Relaxed structures: I41md NbAs(001) on Pm-3n Nb3Sn(100)

9 cells of NbAs(001) on 4 of Nb3Sn(100), with [010] along [010]; the film is strained by +2.1% and +2.1% in the plane and −1.9% along its normal. The learned potential PET-MAD placed the film on the substrate, for up to three pairs of terminations. DFT then relaxed up to 6 Å on each side of the interface, with the rest of the substrate held and the rest of the film rigid, and the same atoms of each slab alone.

The interface (36 As, 96 Nb and 20 Sn atoms), relaxed in r2SCAN+rVV10:
152
Lattice="10.5823 0 0 0 10.5823 0 0 0 36" pbc="T T F"
Sn 2.641 2.638 6.529
Sn 7.932 2.638 6.529
Sn 2.641 7.929 6.529
Sn 7.932 7.929 6.529
Nb 1.244 5.28 6.829
Nb 4.038 5.284 6.838
Nb 6.535 5.28 6.829
Nb 9.329 5.284 6.838
Nb 1.244 10.572 6.829
Nb 4.038 10.575 6.838
Nb 6.535 10.572 6.829
Nb 9.329 10.575 6.838
Nb 5.286 2.642 7.858
Nb 10.578 2.642 7.858
Nb 5.286 7.933 7.858
Nb 10.578 7.933 7.858
Nb 2.644 1.316 9.229
Nb 7.935 1.316 9.229
Nb 2.643 3.971 9.224
Nb 7.934 3.971 9.224
Nb 2.644 6.607 9.229
Nb 7.935 6.607 9.229
Nb 2.643 9.263 9.224
Nb 7.934 9.263 9.224
Sn 0 5.288 9.373
Sn 5.291 5.288 9.373
Sn 0 10.58 9.373
Sn 5.291 10.58 9.373
Nb 5.288 2.642 10.58
Nb 10.579 2.642 10.58
Nb 5.288 7.934 10.58
Nb 10.579 7.934 10.58
Nb 1.323 0 11.915
Nb 3.968 0 11.915
Nb 6.614 0 11.915
Nb 9.259 0 11.915
Sn 2.646 2.646 11.915
Sn 7.937 2.646 11.915
Nb 1.323 5.291 11.915
Nb 3.968 5.291 11.915
Nb 6.614 5.291 11.915
Nb 9.259 5.291 11.915
Sn 2.646 7.937 11.915
Sn 7.937 7.937 11.915
Nb 0.014 2.606 13.258
Nb 5.278 2.606 13.256
Nb 0.014 7.977 13.257
Nb 5.278 7.976 13.256
Nb 2.645 1.33 14.503
Nb 2.645 3.958 14.514
Sn 5.313 5.291 14.451
Sn 10.559 5.292 14.452
Nb 2.645 6.625 14.515
Nb 2.645 9.253 14.502
Sn 0.024 0.001 14.641
Sn 5.265 0 14.636
Nb 7.937 3.932 14.612
Nb 7.936 6.651 14.613
Nb 7.936 1.325 14.674
Nb 7.936 9.258 14.673
Nb 5.326 2.615 15.881
Nb 10.548 2.616 15.884
Nb 5.326 7.968 15.88
Nb 10.548 7.968 15.883
Nb 1.336 5.293 16.929
Nb 3.961 5.293 16.935
Nb 6.65 5.292 17.014
Nb 9.223 5.292 17.018
Sn 2.646 2.525 17.09
Sn 2.646 8.061 17.09
Nb 6.628 0 17.256
Nb 9.242 0 17.265
Sn 7.938 2.651 17.505
Sn 7.938 7.932 17.505
Nb 1.219 0.002 17.783
Nb 4.072 0.002 17.779
Nb 0.255 3.385 18.411
Nb 5.043 3.376 18.409
Nb 0.254 7.204 18.411
Nb 5.044 7.212 18.409
Nb 2.651 5.297 19.782
Nb 2.652 1.788 19.919
Nb 2.652 8.802 19.919
Nb 6.205 1.676 20.024
Nb 9.684 1.68 20.028
Nb 6.205 8.915 20.024
Nb 9.684 8.911 20.029
Nb 6.262 5.296 20.12
Nb 9.624 5.296 20.129
As 0.934 0.004 20.836
As 4.371 0.004 20.835
As 0.938 3.528 20.946
As 4.369 3.529 20.944
As 7.942 3.479 20.942
As 0.938 7.063 20.946
As 4.369 7.063 20.944
As 7.942 7.112 20.943
As 7.945 0.004 20.976
Nb 0.904 1.75 22.853
Nb 4.402 1.75 22.853
Nb 7.944 1.775 22.903
Nb 0.878 5.296 22.855
Nb 4.428 5.296 22.853
Nb 7.943 5.296 22.915
Nb 0.903 8.842 22.854
Nb 4.402 8.842 22.853
Nb 7.944 8.816 22.904
As 2.653 0.005 23.8
As 6.167 0.005 23.807
As 9.721 0.005 23.808
As 2.653 3.526 23.802
As 6.168 3.525 23.812
As 9.719 3.525 23.813
As 2.653 7.065 23.802
As 6.168 7.066 23.813
As 9.719 7.066 23.813
Nb 0.889 0.005 25.751
Nb 4.417 0.005 25.751
Nb 7.944 0.005 25.751
Nb 0.889 3.532 25.751
Nb 4.417 3.532 25.751
Nb 7.944 3.532 25.751
Nb 0.889 7.06 25.751
Nb 4.417 7.06 25.751
Nb 7.944 7.06 25.751
As 2.651 1.769 26.693
As 6.179 1.769 26.693
As 9.706 1.769 26.693
As 2.651 5.296 26.693
As 6.179 5.296 26.693
As 9.706 5.296 26.693
As 2.651 8.824 26.693
As 6.179 8.824 26.693
As 9.706 8.824 26.693
Nb 2.649 0.007 28.678
Nb 6.176 0.007 28.678
Nb 9.704 0.007 28.678
Nb 2.649 3.535 28.678
Nb 6.176 3.535 28.678
Nb 9.704 3.535 28.678
Nb 2.649 7.062 28.678
Nb 6.176 7.062 28.678
Nb 9.704 7.062 28.678
As 0.884 1.769 29.58
As 4.412 1.769 29.58
As 7.939 1.769 29.58
As 0.884 5.296 29.58
As 4.412 5.296 29.58
As 7.939 5.296 29.58
As 0.884 8.824 29.58
As 4.412 8.824 29.58
As 7.939 8.824 29.58

The strained slab of I41md NbAs(001) alone (36 As and 36 Nb atoms), relaxed in r2SCAN+rVV10:
72
Lattice="10.5823 0 0 0 10.5823 0 0 0 24" pbc="T T F"
As 7.929 7.066 6.445
Nb 6.173 1.771 7.747
Nb 9.69 1.77 7.751
Nb 6.451 5.423 7.777
Nb 9.39 5.44 7.825
Nb 6.447 8.703 7.778
Nb 9.397 8.69 7.82
Nb 2.641 1.773 7.912
Nb 2.646 5.364 8.143
Nb 2.648 8.758 8.133
As 0.783 3.609 8.197
As 4.496 3.605 8.183
As 0.788 10.516 8.199
As 4.494 10.521 8.185
As 7.928 0.099 8.476
As 7.929 3.441 8.476
As 0.675 7.064 8.458
As 4.623 7.062 8.451
Nb 0.874 1.771 10.271
Nb 4.433 1.771 10.27
Nb 0.907 5.291 10.414
Nb 4.405 5.289 10.406
Nb 7.949 5.274 10.357
Nb 0.908 8.833 10.413
Nb 4.403 8.835 10.406
Nb 7.949 8.849 10.355
Nb 7.944 1.77 10.47
As 2.654 0.047 11.332
As 6.16 0.011 11.335
As 9.727 0.009 11.337
As 2.654 3.495 11.332
As 6.16 3.529 11.336
As 9.727 3.531 11.337
As 6.218 7.062 11.312
As 9.671 7.062 11.319
As 2.657 7.062 11.378
Nb 0.891 0.007 13.292
Nb 4.418 0.007 13.292
Nb 7.946 0.007 13.292
Nb 0.891 3.535 13.292
Nb 4.418 3.535 13.292
Nb 7.946 3.535 13.292
Nb 0.891 7.062 13.292
Nb 4.418 7.062 13.292
Nb 7.946 7.062 13.292
As 2.653 1.771 14.234
As 6.181 1.771 14.234
As 9.708 1.771 14.234
As 2.653 5.299 14.234
As 6.181 5.299 14.234
As 9.708 5.299 14.234
As 2.653 8.826 14.234
As 6.181 8.826 14.234
As 9.708 8.826 14.234
Nb 2.651 0.01 16.219
Nb 6.178 0.01 16.219
Nb 9.706 0.01 16.219
Nb 2.651 3.537 16.219
Nb 6.178 3.537 16.219
Nb 9.706 3.537 16.219
Nb 2.651 7.065 16.219
Nb 6.178 7.065 16.219
Nb 9.706 7.065 16.219
As 0.886 1.771 17.121
As 4.413 1.771 17.121
As 7.941 1.771 17.121
As 0.886 5.299 17.121
As 4.413 5.299 17.121
As 7.941 5.299 17.121
As 0.886 8.826 17.121
As 4.413 8.826 17.121
As 7.941 8.826 17.121

The interface (36 As, 96 Nb and 20 Sn atoms), relaxed in r2SCAN+rVV10:
152
Lattice="10.5823 0 0 0 10.5823 0 0 0 38.4" pbc="T T F"
Nb 5.271 2.636 7.547
Nb 10.562 2.636 7.547
Nb 5.271 7.927 7.547
Nb 10.562 7.927 7.547
Sn 5.289 5.283 8.533
Sn 10.58 5.283 8.533
Sn 5.289 10.574 8.533
Sn 10.58 10.574 8.533
Nb 2.643 1.393 8.817
Nb 7.934 1.393 8.817
Nb 2.644 3.886 8.805
Nb 7.935 3.886 8.805
Nb 2.643 6.684 8.817
Nb 7.934 6.684 8.817
Nb 2.644 9.177 8.805
Nb 7.935 9.177 8.805
Nb 0.001 2.639 9.984
Nb 5.293 2.639 9.984
Nb 0.001 7.93 9.984
Nb 5.293 7.93 9.984
Nb 1.323 5.288 11.31
Nb 3.969 5.29 11.309
Nb 6.614 5.288 11.31
Nb 9.26 5.29 11.309
Nb 1.323 10.58 11.31
Nb 3.969 10.581 11.309
Nb 6.614 10.58 11.31
Nb 9.26 10.581 11.309
Sn 2.648 2.644 11.425
Sn 7.939 2.644 11.425
Sn 2.648 7.935 11.425
Sn 7.939 7.935 11.425
Nb 0 2.646 12.678
Nb 5.291 2.646 12.678
Nb 0 7.937 12.678
Nb 5.291 7.937 12.678
Sn 0 0 14
Sn 5.291 0 14
Nb 2.646 1.323 14
Nb 7.937 1.323 14
Nb 2.646 3.968 14
Nb 7.937 3.968 14
Sn 0 5.291 14
Sn 5.291 5.291 14
Nb 2.646 6.614 14
Nb 7.937 6.614 14
Nb 2.646 9.259 14
Nb 7.937 9.259 14
Nb 0.001 2.633 15.331
Nb 0.001 7.936 15.331
Nb 5.292 2.642 15.395
Nb 5.292 7.943 15.398
Nb 1.368 0.013 16.52
Nb 9.216 0.013 16.52
Nb 1.351 5.27 16.582
Nb 9.233 5.271 16.583
Sn 2.668 7.977 16.595
Sn 7.916 7.977 16.595
Sn 2.674 2.619 16.657
Sn 7.91 2.619 16.657
Nb 4.009 5.297 16.702
Nb 6.575 5.298 16.703
Nb 3.994 10.58 16.702
Nb 6.59 10.58 16.702
Nb 0.001 2.662 18.007
Nb 0.001 7.936 18.035
Nb 5.292 2.688 18.237
Nb 5.292 7.908 18.211
Sn 0.001 0.04 18.899
Nb 2.546 6.587 19.038
Nb 8.04 6.587 19.039
Sn 0.001 5.246 19.058
Nb 2.578 3.985 19.2
Nb 8.007 3.985 19.201
Sn 5.292 0.039 19.288
Nb 2.468 1.338 19.406
Nb 8.117 1.338 19.406
Sn 5.292 5.266 19.415
Nb 2.43 9.138 19.386
Nb 8.154 9.138 19.387
Nb 0.001 3.088 21.084
Nb 0.001 6.839 21.287
Nb 3.652 3.164 21.506
Nb 6.933 3.164 21.506
Nb 3.597 6.686 21.488
Nb 6.988 6.685 21.488
Nb 0.001 10.175 21.506
Nb 3.606 10.234 21.599
Nb 6.979 10.234 21.599
As 1.753 1.433 22.202
As 8.832 1.433 22.202
As 1.733 4.915 22.157
As 8.852 4.915 22.157
As 1.808 8.447 22.24
As 8.777 8.447 22.24
As 5.292 1.419 22.439
As 5.293 8.445 22.382
As 5.292 4.926 22.452
Nb 1.767 3.176 24.185
Nb 8.819 3.176 24.186
Nb 1.742 6.676 24.207
Nb 8.844 6.676 24.207
Nb 1.756 10.231 24.211
Nb 8.829 10.231 24.211
Nb 5.293 6.702 24.31
Nb 5.293 10.218 24.349
Nb 5.293 3.162 24.361
As 0.002 1.421 25.152
As 3.493 1.401 25.195
As 7.093 1.401 25.195
As 0.002 4.917 25.155
As 3.5 4.935 25.189
As 7.086 4.935 25.189
As 0.002 8.454 25.158
As 3.497 8.455 25.192
As 7.089 8.455 25.192
Nb 1.766 1.405 27.123
Nb 5.293 1.405 27.123
Nb 8.821 1.405 27.123
Nb 1.766 4.933 27.123
Nb 5.293 4.933 27.123
Nb 8.821 4.933 27.123
Nb 1.766 8.46 27.123
Nb 5.293 8.46 27.123
Nb 8.821 8.46 27.123
As 0 3.169 28.065
As 3.528 3.169 28.065
As 7.055 3.169 28.065
As 0 6.697 28.065
As 3.528 6.697 28.065
As 7.055 6.697 28.065
As 0 10.224 28.065
As 3.528 10.224 28.065
As 7.055 10.224 28.065
Nb 3.525 1.407 30.049
Nb 7.053 1.407 30.049
Nb 10.58 1.407 30.049
Nb 3.525 4.935 30.049
Nb 7.053 4.935 30.049
Nb 10.58 4.935 30.049
Nb 3.525 8.462 30.049
Nb 7.053 8.462 30.049
Nb 10.58 8.462 30.049
As 1.761 3.169 30.952
As 5.288 3.169 30.952
As 8.816 3.169 30.952
As 1.761 6.697 30.952
As 5.288 6.697 30.952
As 8.816 6.697 30.952
As 1.761 10.224 30.952
As 5.288 10.224 30.952
As 8.816 10.224 30.952
